Relaxed crystal structures

Na2AgSb (Cmcm), relaxed in PBE:
{"group": "Cmcm", "cell": {"a": 9.336, "b": 7.893, "c": 5.835}, "sites": [["Na", "8g", 0.1783, 0.3482, 0.25], ["Ag", "4a", 0, 0, 0], ["Sb", "4c", 0, 0.7078, 0.25]]}

Na3Sb (Cmcm), relaxed in PBE:
{"group": "Cmcm", "cell": {"a": 9.187, "b": 8.769, "c": 6.02}, "sites": [["Na", "8g", 0.1724, 0.3595, 0.25], ["Na", "4a", 0, 0, 0], ["Sb", "4c", 0, 0.7008, 0.25]]}

Na2MgSn (Cmcm), relaxed in PBE:
{"group": "Cmcm", "cell": {"a": 9.63, "b": 8.2, "c": 6.052}, "sites": [["Na", "8g", 0.1765, 0.3544, 0.25], ["Mg", "4a", 0, 0, 0], ["Sn", "4c", 0, 0.708, 0.25]]}

Na2ZnGe (Cmcm), relaxed in PBE:
{"group": "Cmcm", "cell": {"a": 9.243, "b": 7.437, "c": 5.519}, "sites": [["Na", "8g", 0.1759, 0.3569, 0.25], ["Zn", "4a", 0, 0, 0], ["Ge", "4c", 0, 0.7281, 0.25]]}

Na2ZnSi (Cmcm), relaxed in PBE:
{"group": "Cmcm", "cell": {"a": 9.173, "b": 7.342, "c": 5.487}, "sites": [["Na", "8g", 0.1749, 0.3587, 0.25], ["Zn", "4a", 0, 0, 0], ["Si", "4c", 0, 0.735, 0.25]]}

Na2LiSb (Cmcm), relaxed in PBE:
{"group": "Cmcm", "cell": {"a": 9.279, "b": 8.181, "c": 5.733}, "sites": [["Na", "8g", 0.1723, 0.3631, 0.25], ["Li", "4a", 0, 0, 0], ["Sb", "4c", 0, 0.7263, 0.25]]}

Na2MgGe (Cmcm), relaxed in PBE:
{"group": "Cmcm", "cell": {"a": 9.308, "b": 7.773, "c": 5.918}, "sites": [["Na", "8g", 0.1752, 0.3628, 0.25], ["Mg", "4a", 0, 0, 0], ["Ge", "4c", 0, 0.72, 0.25]]}

Na3Pt (P63/mcm), relaxed in PBE:
{"group": "P6_3/mcm", "cell": {"a": 7.316, "c": 5.329}, "sites": [["Na", "6g", 0.3468, 0, 0.25], ["Pt", "2b", 0, 0, 0]]}

Na3Au (P63/mcm), relaxed in PBE:
{"group": "P6_3/mcm", "cell": {"a": 7.289, "c": 5.528}, "sites": [["Na", "6g", 0.36, 0, 0.25], ["Au", "2b", 0, 0, 0]]}
